Relaxed point defects in MgCd3Te4 (P-43m)

Each is one defect in a periodic cell, named by the atoms that it adds and removes. Nearby atoms may have rearranged, and its site needn't be the most stable one. Unless it was free, the lattice is the bulk crystal's, which may come from another functional.

Bi in place of one Te atom (BiCd36Mg12Te47, charge -1), relaxed in r2SCAN+rVV10:
96
Lattice="6.4977 12.9954 6.4977 6.4977 6.4977 -12.9954 -6.4977 12.9954 -6.4977" pbc="T T T"
Bi 1.529 21.026 -17.959
Cd 3.194 19.57 -16.286
Cd 3.25 13.004 -16.241
Cd 0.012 16.264 -16.233
Te 4.899 14.592 -14.591
Te 1.624 17.878 -14.587
Te 4.908 21.089 -14.581
Cd 3.275 9.755 -12.977
Mg 6.492 12.961 -12.995
Cd -3.247 16.243 -12.986
Cd 3.24 16.232 -12.997
Mg -0.005 19.48 -13.012
Mg 6.494 19.485 -12.996
Cd 3.251 22.743 -13.016
Mg 6.497 25.989 -12.993
Te 4.89 11.394 -11.36
Te 1.602 14.591 -11.396
Te 8.099 14.584 -11.391
Te -1.604 17.886 -11.385
Te 4.89 17.878 -11.387
Te 1.605 21.097 -11.401
Te 4.889 24.383 -11.386
Te 8.1 27.6 -11.39
Cd 6.578 9.692 -9.782
Cd 3.241 12.99 -9.753
Cd -0.001 16.228 -9.754
Cd 6.494 16.23 -9.751
Cd 3.246 19.495 -9.753
Cd 0 22.734 -9.751
Cd 3.273 6.513 -9.733
Cd 0.007 9.746 -9.743
Cd -3.238 13.01 -9.723
Cd 6.502 22.746 -9.745
Cd 3.252 25.994 -9.744
Te 4.888 8.117 -8.081
Te 1.603 11.39 -8.097
Te 8.094 11.409 -8.081
Te -1.588 14.613 -8.104
Te 4.887 14.597 -8.096
Te 1.611 17.882 -8.114
Te 8.1 17.876 -8.11
Te 4.897 21.095 -8.104
Te 1.606 24.382 -8.105
Te 8.111 24.379 -8.102
Te 4.893 27.596 -8.102
Cd 3.237 9.733 -6.495
Cd -3.24 9.766 -6.483
Mg -0.025 12.981 -6.496
Mg 6.488 12.987 -6.488
Cd 3.241 16.237 -6.495
Cd 9.728 16.219 -6.495
Mg 0.003 19.483 -6.505
Mg 6.503 19.486 -6.496
Cd 3.257 22.745 -6.496
Mg 6.498 25.983 -6.5
Cd -3.295 16.188 -6.419
Te 1.594 8.095 -4.894
Te -1.603 11.383 -4.866
Te 4.878 11.383 -4.883
Te 1.591 14.598 -4.892
Te 8.082 14.591 -4.879
Te 11.351 17.849 -4.887
Te -1.59 17.904 -4.901
Te 4.889 17.884 -4.89
Te 1.616 21.086 -4.912
Te 8.108 21.094 -4.893
Te 4.891 24.385 -4.887
Cd 3.236 6.494 -3.254
Cd -0.008 9.737 -3.255
Cd 0.001 22.716 -3.267
Cd 0.013 3.258 -3.224
Cd 3.239 12.998 -3.249
Cd -0.027 16.244 -3.246
Cd 6.498 16.249 -3.238
Cd -3.249 19.467 -3.247
Cd 3.249 19.496 -3.243
Te 1.627 4.897 -1.607
Te 4.895 8.099 -1.61
Te 1.605 11.38 -1.605
Te 4.89 14.598 -1.6
Te 1.604 17.885 -1.609
Te 8.108 17.889 -1.605
Te -1.609 21.091 -1.608
Te 4.891 21.099 -1.603
Te 1.609 24.346 -1.644
Cd 3.241 9.732 -0.002
Mg 6.496 12.988 0.007
Cd 3.247 16.249 0.004
Mg 6.494 19.486 0.001
Te 4.883 11.378 1.604
Te 1.593 14.602 1.595
Te 8.099 14.596 1.611
Te 4.89 17.882 1.612
Cd 3.233 12.999 3.235
Te 4.863 14.6 4.865
Mg 6.44 12.926 6.44

Bi in place of one Te atom (BiCd36Mg12Te47, atomic moments summing to 0.7 μB), relaxed in r2SCAN+rVV10:
96
Lattice="6.4977 12.9954 6.4977 6.4977 6.4977 -12.9954 -6.4977 12.9954 -6.4977" pbc="T T T"
Bi 1.535 20.992 -17.929
Cd 0.027 16.231 -16.223
Te 1.655 17.919 -14.661
Te 4.906 27.607 -14.585
Mg 0.006 12.99 -12.991
Cd -3.236 16.242 -12.988
Cd 3.254 16.264 -13.026
Mg 0.031 19.503 -13.049
Cd 3.258 22.737 -13.032
Te 4.835 11.466 -11.456
Te 1.588 14.639 -11.41
Te -1.577 17.904 -11.422
Te 4.898 17.893 -11.405
Te 1.615 21.101 -11.414
Te 4.888 24.378 -11.406
Cd 6.491 9.854 -9.87
Cd 3.234 13.037 -9.766
Cd 6.499 16.248 -9.764
Cd 3.258 19.504 -9.764
Cd 0.021 22.739 -9.758
Cd 6.496 22.741 -9.76
Cd 3.259 25.987 -9.75
Cd 3.242 6.513 -9.731
Cd 0.011 9.748 -9.749
Cd -3.241 13.012 -9.715
Cd 9.75 13.022 -9.73
Cd -0.011 16.26 -9.742
Te 4.943 8.136 -8.167
Te 1.637 11.39 -8.127
Te 8.105 11.398 -8.122
Te -1.614 14.627 -8.059
Te 4.901 14.603 -8.117
Te 1.624 17.89 -8.115
Te 8.103 17.883 -8.113
Te 4.897 21.102 -8.105
Te 11.379 21.078 -8.112
Te 1.617 24.383 -8.105
Te 8.097 24.386 -8.118
Te 4.902 27.586 -8.095
Mg 0.013 6.482 -6.481
Cd 3.277 9.736 -6.521
Mg 0.041 13.002 -6.52
Mg 6.49 12.983 -6.512
Cd 9.702 16.205 -6.503
Cd 3.266 16.25 -6.506
Mg 12.863 19.344 -6.519
Mg 0.047 19.518 -6.511
Mg 6.502 19.49 -6.505
Cd 9.737 22.732 -6.523
Cd 3.271 22.759 -6.494
Cd -3.176 16.294 -6.329
Te 1.658 8.067 -4.902
Te -1.516 11.33 -4.944
Te 4.899 11.378 -4.897
Te 1.629 14.605 -4.896
Te 8.077 14.568 -4.887
Te 4.905 17.885 -4.894
Te 1.639 21.108 -4.892
Te 8.104 21.097 -4.9
Te 4.898 24.402 -4.868
Te 11.317 17.805 -4.846
Te -1.511 17.958 -4.831
Cd -3.139 12.99 -3.369
Cd 0.056 9.719 -3.263
Cd 3.272 12.996 -3.251
Cd 0.008 22.733 -3.259
Cd 0.032 3.236 -3.205
Cd -3.234 6.494 -3.249
Cd 3.28 6.472 -3.238
Cd 0.053 16.239 -3.217
Cd 6.506 16.243 -3.245
Cd 3.27 19.492 -3.248
Te 1.661 4.86 -1.567
Te -1.586 8.114 -1.624
Te 4.915 8.102 -1.61
Te 1.625 11.388 -1.617
Te -1.578 14.591 -1.617
Te 4.911 14.597 -1.596
Te 1.649 17.893 -1.581
Te 8.111 17.884 -1.596
Te 4.922 21.083 -1.606
Te 1.614 24.368 -1.612
Mg 0.029 6.51 -0.033
Cd 3.268 9.747 -0.01
Mg 0.017 12.991 -0.012
Mg 6.519 12.995 0.01
Cd 3.281 16.24 0.024
Mg 0.011 19.488 0.005
Cd 3.261 22.723 -0.014
Te 1.618 8.109 1.595
Te 4.901 11.388 1.603
Te 1.605 14.601 1.596
Te 8.119 14.605 1.617
Te 4.926 17.871 1.642
Te 1.618 21.094 1.605
Cd 3.242 12.992 3.233

Ge in place of one Te atom (Cd18GeMg6Te23, charge -2), relaxed in r2SCAN+rVV10:
48
Lattice="6.4977 -6.4977 6.4977 6.4977 -6.4977 -6.4977 6.4977 12.9954 0" pbc="T T T"
Mg 6.565 -6.438 -6.459
Ge 8.006 -4.99 -4.983
Te 11.39 4.88 -4.903
Cd 9.542 -6.263 -3.435
Cd 6.751 -3.449 -3.428
Cd 6.497 3.211 -3.253
Cd 12.934 -3.242 -3.229
Cd 9.753 -0.056 -3.233
Cd 13.019 3.303 -3.21
Cd 9.81 6.516 -3.219
Te 8.159 -8.086 -1.588
Te 11.385 -4.929 -1.6
Te 4.916 -4.84 -1.597
Te 8.067 -1.601 -1.592
Te 14.61 -1.609 -1.613
Te 11.394 1.609 -1.604
Te 4.876 1.657 -1.588
Te 8.105 4.902 -1.62
Cd 9.795 -9.719 0.015
Mg 6.503 -6.492 -0.029
Mg 12.983 -6.543 -0.012
Cd 9.743 -3.253 -0.038
Cd 16.249 -3.264 0.013
Cd 3.291 -3.203 0.013
Mg 6.453 0 -0.006
Mg 13.005 -0.002 0
Cd 9.737 3.251 0
Mg 6.492 6.504 0.008
Cd 3.044 3.044 0.227
Te 8.107 -4.891 1.609
Te 14.611 -4.924 1.602
Te 11.396 -1.608 1.603
Te 8.076 1.628 1.605
Te 14.63 1.583 1.6
Te 4.886 4.884 1.57
Te 11.39 4.893 1.606
Te 8.087 8.139 1.597
Te 11.432 -8.126 1.663
Te 4.882 -1.569 1.664
Cd 9.79 -6.489 3.243
Cd 9.711 -0.009 3.236
Cd 13.033 3.247 3.232
Cd 9.739 6.533 3.234
Cd 6.513 -3.214 3.25
Te 8.108 -8.106 4.87
Te 8.154 -1.617 4.909
Te 11.393 1.608 4.865
Te 11.389 8.099 4.872

Ge in place of one Te atom (Cd18GeMg6Te23, charge +2), relaxed in r2SCAN+rVV10:
48
Lattice="6.4977 -6.4977 6.4977 6.4977 -6.4977 -6.4977 6.4977 12.9954 0" pbc="T T T"
Ge 7.451 -3.609 -5.933
Te 8.149 1.617 -4.862
Te 11.337 4.823 -4.788
Cd 6.365 -2.862 -3.578
Cd 9.764 -0.089 -3.289
Cd 12.983 3.138 -3.257
Cd 6.643 3.378 -3.294
Cd 9.769 6.519 -3.133
Cd 10.033 -6.821 -2.843
Te 5.092 -4.79 -1.83
Te 11.318 -4.718 -1.653
Te 8.077 -1.657 -1.682
Te 5.157 1.524 -1.742
Te 14.567 -1.664 -1.555
Te 11.388 1.511 -1.633
Te 14.522 4.808 -1.573
Te 8.187 11.277 -1.628
Te 8.187 4.872 -1.503
Te 11.93 -11.052 -1.048
Cd 9.877 9.594 -0.104
Mg 6.489 -6.404 -0.043
Cd 16.262 -3.302 0.005
Cd 9.632 -3.229 0.047
Mg 6.617 -0.039 0.009
Mg 12.934 -0.041 0.034
Cd 3.448 2.673 0.008
Cd 9.78 3.103 0.036
Mg 6.477 6.426 0.022
Mg 12.833 -6.247 0.078
Cd 16.174 3.289 0.173
Te 4.789 -1.542 1.523
Te 4.787 4.771 1.481
Te 11.037 -7.716 1.577
Te 14.613 1.494 1.62
Te 11.474 4.849 1.552
Te 8.139 8.103 1.557
Te 7.95 -4.779 1.676
Te 11.331 -1.64 1.655
Te 8.158 1.5 1.728
Cd 9.442 6.094 2.925
Cd 6.5 3.294 3.132
Cd 6.496 -2.988 3.217
Cd 13.037 3.176 3.209
Cd 9.562 -6.256 3.416
Cd 9.831 -0.052 3.42
Te 11.459 1.618 4.936
Te 7.952 -1.517 5.157
Mg 12.836 6.037 6.339

Ge in place of one Te atom (Cd18GeMg6Te23, charge +4), relaxed in r2SCAN+rVV10:
48
Lattice="6.4977 -6.4977 6.4977 6.4977 -6.4977 -6.4977 6.4977 12.9954 0" pbc="T T T"
Te 8.128 1.604 -4.852
Te 11.463 -1.574 -4.793
Te 11.417 4.863 -4.822
Cd 9.689 6.422 -3.259
Cd 9.786 0.072 -3.249
Cd 12.965 3.152 -3.221
Cd 6.61 3.262 -3.207
Cd 10.118 -6.873 -2.866
Cd 6.129 -2.871 -2.743
Te 11.436 -11.236 -1.575
Te 11.412 -4.813 -1.615
Te 8.202 -1.555 -1.568
Te 5.002 1.513 -1.628
Te 14.524 4.88 -1.623
Te 11.362 7.998 -1.609
Te 8.211 11.252 -1.639
Te 14.644 -1.614 -1.494
Te 11.383 1.595 -1.545
Te 8.148 4.869 -1.528
Cd 3.782 3.625 -0.376
Mg 13.007 -6.331 0.022
Cd 9.781 -3.228 0.037
Mg 12.926 -0.06 0.015
Cd 15.974 3.196 0.04
Mg 12.975 6.467 0.032
Cd 16.267 -3.282 0.08
Mg 6.623 0.024 0.077
Cd 9.803 3.259 0.061
Mg 6.578 6.486 0.055
Cd 9.785 9.623 0.055
Ge 13.219 -9.994 0.241
Te 11.424 -8.186 1.485
Te 8.167 -4.954 1.527
Te 4.897 -1.593 1.529
Te 14.552 1.482 1.629
Te 11.407 -1.679 1.689
Te 8.148 1.632 1.672
Te 11.466 4.867 1.693
Te 8.128 8.112 1.666
Cd 6.542 -3.285 2.998
Cd 9.952 0.165 3.148
Cd 9.598 6.307 3.136
Cd 13.013 3.122 3.262
Cd 6.612 3.281 3.294
Cd 9.609 -6.363 3.389
Te 7.99 -1.698 4.952
Te 11.426 1.585 5.003
Mg 12.549 5.941 5.986

Ge in place of one Te atom (Cd18GeMg6Te23, charge +1, atomic moments summing to 0.5 μB), relaxed in r2SCAN+rVV10:
48
Lattice="6.4977 -6.4977 6.4977 6.4977 -6.4977 -6.4977 6.4977 12.9954 0" pbc="T T T"
Ge 7.429 -4.395 -5.547
Te 8.109 1.629 -4.857
Te 11.322 4.806 -4.804
Cd 6.35 -3.314 -3.434
Cd 9.685 -0.079 -3.253
Cd 12.933 3.155 -3.205
Cd 9.713 6.513 -3.214
Cd 10.058 -6.818 -2.916
Te 7.972 -1.685 -1.699
Te 11.351 -4.788 -1.599
Te 14.58 -1.676 -1.58
Te 1.718 -1.648 -1.637
Te 11.34 1.523 -1.605
Te 4.926 1.707 -1.554
Te 14.558 4.827 -1.585
Te 8.08 4.921 -1.59
Te 11.401 8.082 -1.62
Te 11.977 -11.061 -1.034
Cd 3.06 3.197 -0.087
Cd 9.754 3.257 -0.067
Mg 6.527 -6.438 0.001
Mg 13 -6.398 -0.004
Cd 16.262 -3.328 -0.003
Cd 9.637 -3.172 -0.006
Mg 6.513 0.012 -0.046
Mg 12.998 0 -0.013
Mg 6.415 6.457 0.009
Cd 9.777 9.665 -0.008
Mg 6.55 12.621 0.078
Cd 9.782 -9.641 0.151
Te 8.098 1.652 1.545
Te 8.062 -4.829 1.641
Te 4.899 -1.633 1.576
Te 11.397 -1.614 1.558
Te 14.631 1.59 1.573
Te 4.775 4.834 1.552
Te 11.476 4.852 1.566
Te 8.064 8.102 1.594
Te 11.32 -7.855 1.655
Cd 9.455 6.121 2.926
Cd 9.845 0.125 3.118
Cd 12.996 -3.213 3.239
Cd 6.451 3.262 3.158
Cd 9.736 -6.303 3.341
Cd 6.647 -3.075 3.297
Cd 13.074 3.225 3.25
Te 8.198 -1.335 4.835
Te 11.441 1.638 4.866

Ge in place of one Te atom (Cd18GeMg6Te23, charge +3, atomic moments summing to 0.5 μB), relaxed in r2SCAN+rVV10:
48
Lattice="6.4977 -6.4977 6.4977 6.4977 -6.4977 -6.4977 6.4977 12.9954 0" pbc="T T T"
Ge 7.342 -3.439 -6.017
Te 11.404 -1.584 -4.856
Te 8.094 1.597 -4.845
Te 11.337 4.782 -4.779
Cd 6.272 -2.861 -3.275
Cd 9.74 0.008 -3.24
Cd 12.99 3.116 -3.241
Cd 6.575 3.292 -3.22
Cd 9.713 6.457 -3.187
Cd 10.05 -6.888 -2.868
Te 5.022 -4.89 -1.794
Te 11.31 -4.774 -1.663
Te 8.107 -1.606 -1.628
Te 11.394 1.536 -1.587
Te 4.98 1.555 -1.639
Te 14.537 4.787 -1.576
Te 8.19 11.263 -1.617
Te 14.606 -1.676 -1.534
Te 8.148 4.852 -1.515
Te 11.921 -11.046 -1.1
Cd 3.537 3.252 -0.083
Cd 9.863 9.585 -0.078
Mg 6.49 -6.468 -0.047
Mg 12.868 -6.279 0.041
Cd 16.243 -3.339 0.045
Cd 9.666 -3.243 0.039
Mg 12.941 -0.074 0.013
Mg 6.553 -0.009 0.025
Cd 9.791 3.166 0.03
Mg 6.52 6.478 0.004
Cd 16.14 3.241 0.155
Te 4.838 -1.607 1.529
Te 11.145 -7.834 1.577
Te 8.016 -4.866 1.61
Te 11.368 -1.686 1.64
Te 14.591 1.474 1.612
Te 11.486 4.845 1.587
Te 8.153 8.104 1.58
Te 8.136 1.546 1.668
Cd 9.438 6.082 2.925
Cd 6.562 -3.092 3.141
Cd 9.922 0.07 3.232
Cd 6.543 3.246 3.212
Cd 13.053 3.161 3.221
Cd 9.577 -6.336 3.375
Te 11.444 1.621 4.938
Te 8.02 -1.496 5.022
Mg 12.698 5.955 6.233

Ge in place of one Te atom (Cd36GeMg12Te47, atomic moments summing to 1 μB), relaxed in r2SCAN+rVV10:
96
Lattice="6.4977 12.9954 6.4977 6.4977 6.4977 -12.9954 -6.4977 12.9954 -6.4977" pbc="T T T"
Ge 1.638 21.133 -17.817
Cd 0.017 16.262 -16.254
Te 1.651 17.968 -14.721
Cd 3.225 16.296 -13.076
Mg 0.006 19.495 -13.066
Cd 3.219 22.738 -13.082
Mg 6.48 6.567 -12.954
Te 4.828 11.436 -11.465
Te 1.589 14.639 -11.449
Te -1.604 17.899 -11.429
Te 4.884 17.896 -11.433
Te 1.595 21.098 -11.437
Te 4.854 24.371 -11.447
Cd 6.456 9.656 -10.004
Cd 3.23 13.025 -9.796
Cd 9.718 12.984 -9.761
Cd -0.004 16.262 -9.78
Cd 6.488 16.252 -9.79
Cd 3.241 19.501 -9.789
Cd 6.47 22.741 -9.796
Cd 3.243 25.989 -9.783
Te 4.894 8.113 -8.169
Te 8.042 11.316 -8.23
Te 1.63 11.376 -8.151
Te 8.066 24.39 -8.154
Te -1.587 14.576 -8.125
Te 4.896 14.597 -8.144
Te 1.609 17.891 -8.128
Te 8.097 17.887 -8.136
Te 4.88 21.099 -8.131
Te 1.602 24.383 -8.13
Te 4.886 27.601 -8.138
Mg 6.504 12.953 -6.573
Cd 3.259 9.723 -6.53
Mg 0.042 12.973 -6.535
Cd 3.26 16.24 -6.534
Cd 9.739 16.244 -6.527
Mg 0.004 19.493 -6.512
Mg 6.484 19.486 -6.533
Cd 3.242 22.743 -6.518
Cd 9.705 22.75 -6.545
Mg 6.481 25.994 -6.526
Cd -3.212 16.144 -6.438
Te 1.629 8.062 -4.905
Te -1.545 11.347 -4.945
Te 4.896 11.38 -4.927
Te 1.619 14.599 -4.924
Te 8.088 14.581 -4.945
Te -1.603 17.875 -4.891
Te 4.889 17.883 -4.918
Te 11.386 17.895 -4.908
Te 1.597 21.112 -4.891
Te 8.085 21.092 -4.929
Te 4.879 24.388 -4.907
Cd -3.209 13.092 -3.491
Cd 0.03 9.73 -3.276
Cd 6.497 9.737 -3.278
Cd 3.263 12.988 -3.278
Cd 0.026 16.233 -3.256
Cd 6.494 16.227 -3.283
Cd 3.253 19.49 -3.27
Cd 9.723 19.493 -3.267
Cd 6.492 22.74 -3.274
Cd 3.233 25.98 -3.256
Cd 0.011 3.253 -3.249
Cd 3.248 6.459 -3.235
Cd 0.002 22.768 -3.231
Te -1.606 14.584 -1.656
Te 1.635 4.828 -1.562
Te -1.608 8.114 -1.64
Te 4.894 8.098 -1.62
Te 1.618 11.387 -1.634
Te 4.898 14.592 -1.623
Te 1.621 17.887 -1.617
Te 8.093 17.868 -1.631
Te -1.617 21.088 -1.629
Te 4.895 21.092 -1.625
Te 1.592 24.43 -1.565
Mg -0.004 6.503 -0.039
Cd 3.256 9.752 -0.017
Mg -0.001 12.997 -0.044
Mg 6.503 12.992 -0.014
Cd 3.261 16.239 -0.013
Cd 9.747 16.239 -0.018
Mg -0.01 19.482 -0.024
Mg 6.499 19.48 -0.018
Cd 3.253 22.732 -0.017
Te 1.601 8.105 1.571
Te 4.898 11.392 1.594
Te 1.599 14.598 1.576
Te 8.102 14.601 1.596
Te 4.899 17.882 1.601
Te 1.594 21.094 1.579
Cd 3.245 12.999 3.224
Cd 3.245 19.496 3.226
Te 4.886 14.609 4.878

Ge in place of one Te atom (Cd36GeMg12Te47, charge -1, atomic moments summing to 0.5 μB), relaxed in r2SCAN+rVV10:
96
Lattice="6.4977 12.9954 6.4977 6.4977 6.4977 -12.9954 -6.4977 12.9954 -6.4977" pbc="T T T"
Mg 0.026 19.595 -19.301
Cd -0.004 16.242 -16.222
Cd 3.221 25.939 -16.239
Te 4.877 14.596 -14.599
Te 1.613 17.883 -14.618
Te 4.867 27.585 -14.606
Cd 3.209 22.718 -13.098
Cd 3.24 9.773 -12.999
Cd 3.22 16.249 -13.01
Mg -0.019 19.48 -13.039
Mg 6.463 19.502 -13.027
Mg 6.472 25.971 -13.003
Te 4.843 11.427 -11.394
Te 1.579 14.605 -11.405
Te 8.093 14.592 -11.391
Te -1.617 17.895 -11.401
Te 4.878 17.886 -11.398
Te 1.587 21.092 -11.421
Te 8.089 21.082 -11.393
Te 4.842 24.348 -11.433
Te 8.075 27.589 -11.404
Cd 6.464 9.524 -10.031
Cd -0.021 16.246 -9.752
Cd 6.487 16.245 -9.759
Cd 3.225 19.496 -9.764
Cd 6.469 22.739 -9.772
Cd 3.233 25.976 -9.773
Cd 3.23 6.509 -9.714
Cd -3.254 13.019 -9.699
Cd 3.215 13.018 -9.746
Cd 9.76 19.523 -9.717
Cd 9.728 25.997 -9.748
Te 8.012 11.285 -8.23
Te 4.871 8.12 -8.108
Te 1.591 11.392 -8.106
Te -1.61 14.637 -8.097
Te 4.888 14.599 -8.103
Te 1.596 17.896 -8.106
Te 8.095 17.891 -8.108
Te 4.874 21.096 -8.107
Te 11.413 21.101 -8.051
Te 1.589 24.378 -8.115
Te 8.068 24.381 -8.123
Te 4.864 27.576 -8.112
Mg 6.513 12.93 -6.565
Cd 3.231 9.743 -6.503
Mg -0.038 12.991 -6.513
Cd 3.231 16.235 -6.503
Cd 9.739 16.246 -6.497
Mg -0.009 19.5 -6.481
Mg 6.486 19.493 -6.498
Cd 3.236 22.744 -6.493
Mg 6.472 25.98 -6.495
Cd -3.374 16.13 -6.37
Te 1.594 8.09 -4.906
Te -1.591 11.349 -4.897
Te 4.884 11.391 -4.904
Te 1.581 14.596 -4.901
Te 8.076 14.575 -4.927
Ge -4.8 14.659 -4.861
Te -1.615 17.89 -4.918
Te 4.875 17.882 -4.895
Te 11.363 17.883 -4.862
Te 1.586 21.128 -4.867
Te 8.093 21.101 -4.898
Te 4.861 24.387 -4.872
Cd -3.409 13.02 -3.474
Cd -0.004 9.726 -3.25
Cd 6.484 9.73 -3.267
Cd 3.234 12.992 -3.264
Cd -0.067 16.221 -3.252
Cd 6.485 16.222 -3.265
Cd 0.013 3.266 -3.208
Cd 3.23 6.492 -3.248
Cd 3.222 19.482 -3.249
Cd 6.485 22.74 -3.246
Cd 0.001 22.784 -3.189
Te -1.669 14.527 -1.671
Te 1.628 4.9 -1.595
Te 4.885 8.105 -1.605
Te 1.602 11.383 -1.608
Te 4.879 14.59 -1.605
Te 1.578 17.861 -1.617
Te 8.073 17.866 -1.609
Te 4.872 21.085 -1.611
Te 1.571 24.454 -1.525
Mg -0.012 6.481 -0.012
Cd 3.24 9.746 0.011
Mg 6.492 12.99 0.005
Cd 3.232 16.24 0.002
Cd 9.737 16.24 0.005
Mg 6.474 19.477 0.005
Cd 3.236 22.747 -0.003
Te 4.883 11.396 1.624
Te 8.089 14.599 1.617
Te 4.874 17.869 1.621
